Relaxed structures from a DFT study of CHCHC adsorbed on Rh(211) precovered with 5.6 O per nm²

They can include metastable forms and reference structures, such as a clean host or a free molecule. Learned potentials proposed many of the starting structures, and made any amorphous part.

A slab (C3H2O6Rh72), relaxed in rev-vdW-DF2 with the first 36 atoms held:
83
Lattice="10.4379 0 0 -2.0876 10.227 0 0 0 25" pbc="T T F"
Rh 9.394 0.852 6
Rh 7.307 2.557 6
Rh 5.219 4.261 6
Rh 3.131 5.966 6
Rh 1.044 7.67 6
Rh -1.044 9.375 6
Rh 3.479 0 6.778
Rh 1.392 1.704 6.778
Rh -0.696 3.409 6.778
Rh 7.654 5.114 6.778
Rh 5.567 6.818 6.778
Rh 3.479 8.523 6.778
Rh 5.915 0.852 7.556
Rh 3.827 2.557 7.556
Rh 1.74 4.261 7.556
Rh -0.348 5.966 7.556
Rh 8.002 7.67 7.556
Rh 5.915 9.375 7.556
Rh 0 0 8.334
Rh 8.35 1.704 8.334
Rh 6.263 3.409 8.334
Rh 4.175 5.114 8.334
Rh 2.088 6.818 8.334
Rh 0 8.523 8.334
Rh 2.436 0.852 9.112
Rh 0.348 2.557 9.112
Rh 8.698 4.261 9.112
Rh 6.611 5.966 9.112
Rh 4.523 7.67 9.112
Rh 2.436 9.375 9.112
Rh 6.959 0 9.89
Rh 4.871 1.704 9.89
Rh 2.783 3.409 9.89
Rh 0.696 5.114 9.89
Rh -1.392 6.818 9.89
Rh 6.959 8.523 9.89
Rh 9.386 0.845 10.646
Rh 7.3 2.55 10.646
Rh 5.207 4.253 10.642
Rh 1.045 7.658 10.624
Rh -1.061 9.369 10.638
Rh 3.123 5.956 10.708
Rh 1.38 1.683 11.433
Rh 9.731 3.384 11.418
Rh 7.649 5.104 11.407
Rh 1.385 10.216 11.387
Rh 5.546 6.785 11.454
Rh 3.451 8.498 11.459
Rh 5.918 0.842 12.155
Rh 3.803 2.555 12.159
Rh 1.739 4.259 12.159
Rh -0.34 5.957 12.184
Rh 8.003 7.68 12.167
Rh 5.934 9.375 12.16
Rh -0.029 8.54 12.904
Rh 6.316 3.393 13.013
Rh 8.329 10.212 13.021
Rh 8.333 1.721 13.051
Rh 4.233 5.087 13.109
Rh 2.057 6.866 13.097
Rh 0.325 2.481 13.721
Rh 6.664 5.952 13.747
Rh 2.423 9.429 13.746
Rh 2.372 0.79 13.751
Rh 8.716 4.268 13.792
Rh 4.476 7.644 13.766
Rh 7 0.035 14.522
Rh 4.864 1.765 14.532
Rh 6.968 8.552 14.514
C 6.923 2.042 14.624
Rh 2.719 3.399 14.611
Rh 0.699 5.036 14.604
Rh -1.191 6.914 14.58
O 4.55 3.872 14.796
O 0.793 6.955 14.795
O 3.658 0.276 15.183
O 0.936 3.262 15.423
O 7.486 6.82 15.355
O 5.142 8.522 15.407
C 8.23 3.794 15.639
C 7.398 2.73 15.806
H 8.612 4.365 16.493
H 7.068 2.393 16.798

A slab (C3H2O6Rh72), relaxed in rev-vdW-DF2 with the first 36 atoms held:
83
Lattice="10.4379 0 0 -2.0876 10.227 0 0 0 25" pbc="T T F"
Rh 9.394 0.852 6
Rh 7.307 2.557 6
Rh 5.219 4.261 6
Rh 3.131 5.966 6
Rh 1.044 7.67 6
Rh -1.044 9.375 6
Rh 3.479 0 6.778
Rh 1.392 1.704 6.778
Rh -0.696 3.409 6.778
Rh 7.654 5.114 6.778
Rh 5.567 6.818 6.778
Rh 3.479 8.523 6.778
Rh 5.915 0.852 7.556
Rh 3.827 2.557 7.556
Rh 1.74 4.261 7.556
Rh -0.348 5.966 7.556
Rh 8.002 7.67 7.556
Rh 5.915 9.375 7.556
Rh 0 0 8.334
Rh 8.35 1.704 8.334
Rh 6.263 3.409 8.334
Rh 4.175 5.114 8.334
Rh 2.088 6.818 8.334
Rh 0 8.523 8.334
Rh 2.436 0.852 9.112
Rh 0.348 2.557 9.112
Rh 8.698 4.261 9.112
Rh 6.611 5.966 9.112
Rh 4.523 7.67 9.112
Rh 2.436 9.375 9.112
Rh 6.959 0 9.89
Rh 4.871 1.704 9.89
Rh 2.783 3.409 9.89
Rh 0.696 5.114 9.89
Rh -1.392 6.818 9.89
Rh 6.959 8.523 9.89
Rh 9.381 0.845 10.632
Rh 5.226 4.261 10.637
Rh 3.122 5.95 10.649
Rh -1.046 9.381 10.611
Rh 7.315 2.549 10.672
Rh 1.045 7.642 10.678
Rh 1.383 1.707 11.43
Rh 9.731 3.398 11.39
Rh 7.647 5.106 11.443
Rh 5.558 6.809 11.441
Rh 3.469 8.501 11.402
Rh 1.384 10.214 11.438
Rh 5.89 0.875 12.18
Rh 3.84 2.59 12.156
Rh 1.737 4.25 12.193
Rh -0.391 5.957 12.202
Rh 8.002 7.695 12.157
Rh 5.915 9.364 12.158
Rh -2.019 10.208 12.929
Rh 6.257 3.415 13.027
Rh 4.225 5.122 12.952
Rh -0.042 8.521 12.995
Rh 8.364 1.621 13.064
Rh 2.046 6.72 13.241
Rh 2.399 0.891 13.74
Rh 0.314 2.518 13.74
Rh 8.644 4.183 13.751
Rh 6.614 5.983 13.765
Rh 4.526 7.652 13.763
Rh 2.396 9.331 13.833
Rh 6.838 0.022 14.529
Rh 4.862 1.728 14.463
C 1.101 8.002 14.506
Rh 2.842 3.588 14.615
Rh 8.998 6.891 14.597
Rh 7.004 8.741 14.596
Rh 0.538 5.01 14.688
O 8.707 0.469 14.793
O 2.471 5.477 14.89
O -0.647 3.506 15.212
O 3.719 8.749 15.253
O 3.131 1.807 15.372
O 7.166 6.963 15.404
C 0.41 7.711 15.732
C -0.018 6.396 16.02
H 0.284 8.531 16.451
H -0.349 6.087 17.019

A slab (C3H2O6Rh72), relaxed in rev-vdW-DF2 with the first 36 atoms held:
83
Lattice="10.4379 0 0 -2.0876 10.227 0 0 0 25" pbc="T T F"
Rh 9.394 0.852 6
Rh 7.307 2.557 6
Rh 5.219 4.261 6
Rh 3.131 5.966 6
Rh 1.044 7.67 6
Rh -1.044 9.375 6
Rh 3.479 0 6.778
Rh 1.392 1.704 6.778
Rh -0.696 3.409 6.778
Rh 7.654 5.114 6.778
Rh 5.567 6.818 6.778
Rh 3.479 8.523 6.778
Rh 5.915 0.852 7.556
Rh 3.827 2.557 7.556
Rh 1.74 4.261 7.556
Rh -0.348 5.966 7.556
Rh 8.002 7.67 7.556
Rh 5.915 9.375 7.556
Rh 0 0 8.334
Rh 8.35 1.704 8.334
Rh 6.263 3.409 8.334
Rh 4.175 5.114 8.334
Rh 2.088 6.818 8.334
Rh 0 8.523 8.334
Rh 2.436 0.852 9.112
Rh 0.348 2.557 9.112
Rh 8.698 4.261 9.112
Rh 6.611 5.966 9.112
Rh 4.523 7.67 9.112
Rh 2.436 9.375 9.112
Rh 6.959 0 9.89
Rh 4.871 1.704 9.89
Rh 2.783 3.409 9.89
Rh 0.696 5.114 9.89
Rh -1.392 6.818 9.89
Rh 6.959 8.523 9.89
Rh 7.294 2.578 10.628
Rh 3.133 5.955 10.636
Rh 1.053 7.684 10.604
Rh -1.057 9.364 10.631
Rh 9.413 0.828 10.658
Rh 5.188 4.249 10.693
Rh 3.471 0.003 11.425
Rh 1.377 1.691 11.427
Rh -0.689 3.409 11.433
Rh 5.556 6.795 11.4
Rh 3.484 8.51 11.418
Rh 7.636 5.084 11.484
Rh 5.919 0.877 12.134
Rh 3.842 2.536 12.19
Rh 1.713 4.264 12.187
Rh -0.325 5.987 12.166
Rh 8.011 7.643 12.176
Rh 5.889 9.374 12.178
Rh 8.305 1.675 12.895
Rh 2.074 6.87 12.904
Rh 0.052 8.525 12.902
Rh 4.088 5.096 13.112
Rh 8.356 10.128 13.074
Rh 6.278 3.463 13.226
Rh 2.41 0.808 13.739
Rh 4.473 7.681 13.74
Rh 8.719 4.332 13.845
Rh 6.555 5.974 13.782
Rh 2.414 9.334 13.752
Rh 0.213 2.441 13.968
Rh 6.955 0.078 14.505
Rh 4.883 1.672 14.486
C 8.784 2.479 14.628
Rh 2.722 3.28 14.556
Rh 0.89 5.317 14.598
Rh -1.269 7.133 14.619
Rh 6.824 8.503 14.575
O 2.875 5.188 14.819
O -1.78 9.054 14.816
C 6.439 2.807 15.169
O 5.644 7.058 15.217
O 1.63 1.81 15.256
O -0.9 5.384 15.366
O 3.088 10.152 15.45
C 7.676 2.019 15.452
H 6.09 3.484 15.967
H 7.866 1.682 16.484

A slab (C3H2O6Rh72), relaxed in rev-vdW-DF2 with the first 36 atoms held:
83
Lattice="10.4379 0 0 -2.0876 10.227 0 0 0 25" pbc="T T F"
Rh 9.394 0.852 6
Rh 7.307 2.557 6
Rh 5.219 4.261 6
Rh 3.131 5.966 6
Rh 1.044 7.67 6
Rh -1.044 9.375 6
Rh 3.479 0 6.778
Rh 1.392 1.704 6.778
Rh -0.696 3.409 6.778
Rh 7.654 5.114 6.778
Rh 5.567 6.818 6.778
Rh 3.479 8.523 6.778
Rh 5.915 0.852 7.556
Rh 3.827 2.557 7.556
Rh 1.74 4.261 7.556
Rh -0.348 5.966 7.556
Rh 8.002 7.67 7.556
Rh 5.915 9.375 7.556
Rh 0 0 8.334
Rh 8.35 1.704 8.334
Rh 6.263 3.409 8.334
Rh 4.175 5.114 8.334
Rh 2.088 6.818 8.334
Rh 0 8.523 8.334
Rh 2.436 0.852 9.112
Rh 0.348 2.557 9.112
Rh 8.698 4.261 9.112
Rh 6.611 5.966 9.112
Rh 4.523 7.67 9.112
Rh 2.436 9.375 9.112
Rh 6.959 0 9.89
Rh 4.871 1.704 9.89
Rh 2.783 3.409 9.89
Rh 0.696 5.114 9.89
Rh -1.392 6.818 9.89
Rh 6.959 8.523 9.89
Rh 9.384 0.847 10.638
Rh 5.24 4.265 10.631
Rh 3.126 5.947 10.628
Rh -1.044 9.391 10.617
Rh 7.31 2.54 10.688
Rh 1.054 7.641 10.665
Rh 9.731 3.388 11.411
Rh 7.654 5.106 11.445
Rh 5.563 6.819 11.433
Rh 3.465 8.504 11.404
Rh 1.387 10.224 11.435
Rh 1.387 1.703 11.461
Rh 7.982 7.694 12.15
Rh 5.875 0.878 12.192
Rh 3.828 2.58 12.175
Rh 1.741 4.235 12.176
Rh -0.375 5.96 12.185
Rh 5.907 9.38 12.16
Rh 4.255 5.114 12.922
Rh -0.054 8.45 12.923
Rh -2.053 10.216 12.921
Rh 6.279 3.419 13.041
Rh 2.131 6.713 13.038
Rh 8.386 1.64 13.106
Rh 4.51 7.672 13.741
Rh 0.375 2.6 13.791
Rh 8.671 4.236 13.772
Rh 6.609 5.979 13.759
Rh 2.359 9.278 13.83
Rh 2.359 0.723 13.927
Rh 4.836 1.769 14.474
Rh 6.773 0.028 14.557
Rh 2.845 3.725 14.623
Rh 8.944 6.997 14.608
Rh 6.951 8.807 14.608
Rh 0.569 5.277 14.699
C 0.562 9.06 14.676
O 8.635 0.526 14.824
O 2.504 5.662 14.777
O -0.553 3.696 15.223
O 3.666 8.717 15.242
O 3.115 1.953 15.366
O 7.102 7.012 15.382
C 0.047 8.255 15.766
C 0.061 6.829 15.915
H -0.33 8.816 16.635
H -0.123 6.441 16.928

A slab (C3H2O6Rh72), relaxed in rev-vdW-DF2 with the first 36 atoms held:
83
Lattice="10.4379 0 0 -2.0876 10.227 0 0 0 25" pbc="T T F"
Rh 9.394 0.852 6
Rh 7.307 2.557 6
Rh 5.219 4.261 6
Rh 3.131 5.966 6
Rh 1.044 7.67 6
Rh -1.044 9.375 6
Rh 3.479 0 6.778
Rh 1.392 1.704 6.778
Rh -0.696 3.409 6.778
Rh 7.654 5.114 6.778
Rh 5.567 6.818 6.778
Rh 3.479 8.523 6.778
Rh 5.915 0.852 7.556
Rh 3.827 2.557 7.556
Rh 1.74 4.261 7.556
Rh -0.348 5.966 7.556
Rh 8.002 7.67 7.556
Rh 5.915 9.375 7.556
Rh 0 0 8.334
Rh 8.35 1.704 8.334
Rh 6.263 3.409 8.334
Rh 4.175 5.114 8.334
Rh 2.088 6.818 8.334
Rh 0 8.523 8.334
Rh 2.436 0.852 9.112
Rh 0.348 2.557 9.112
Rh 8.698 4.261 9.112
Rh 6.611 5.966 9.112
Rh 4.523 7.67 9.112
Rh 2.436 9.375 9.112
Rh 6.959 0 9.89
Rh 4.871 1.704 9.89
Rh 2.783 3.409 9.89
Rh 0.696 5.114 9.89
Rh -1.392 6.818 9.89
Rh 6.959 8.523 9.89
Rh 7.301 2.546 10.646
Rh 5.213 4.248 10.646
Rh 3.135 5.952 10.635
Rh 1.038 7.664 10.622
Rh 9.39 0.841 10.651
Rh -1.048 9.357 10.679
Rh 1.373 1.696 11.427
Rh 9.719 3.387 11.424
Rh 7.635 5.085 11.424
Rh 5.565 6.803 11.42
Rh 3.472 8.515 11.411
Rh 1.367 10.205 11.433
Rh 5.906 0.849 12.146
Rh 3.822 2.565 12.165
Rh 1.735 4.271 12.17
Rh -0.356 5.964 12.179
Rh 7.989 7.68 12.164
Rh 5.921 9.38 12.166
Rh 2.146 6.808 12.928
Rh 4.181 5.085 13.021
Rh 10.41 0.004 13.059
Rh 8.32 1.687 13.1
Rh 6.263 3.372 13.087
Rh 0.038 8.502 13.068
Rh 2.362 0.811 13.742
Rh 0.283 2.532 13.741
Rh 6.56 5.895 13.737
Rh 4.478 7.587 13.728
Rh 2.424 9.343 13.729
Rh 8.723 4.29 13.809
Rh 2.814 3.476 14.493
Rh 6.933 8.555 14.517
Rh 6.931 0.033 14.607
Rh 4.875 1.722 14.603
C 6.951 2.137 14.636
Rh 0.757 5.341 14.577
Rh 8.999 6.878 14.571
O 0.432 7.29 14.788
O 0.988 3.565 15.293
O 3.058 1.712 15.364
O 7.261 6.755 15.377
O 5.16 8.478 15.37
O 3.004 10.117 15.444
C 8.328 3.801 15.669
C 7.466 2.757 15.833
H 8.768 4.33 16.521
H 7.164 2.383 16.821
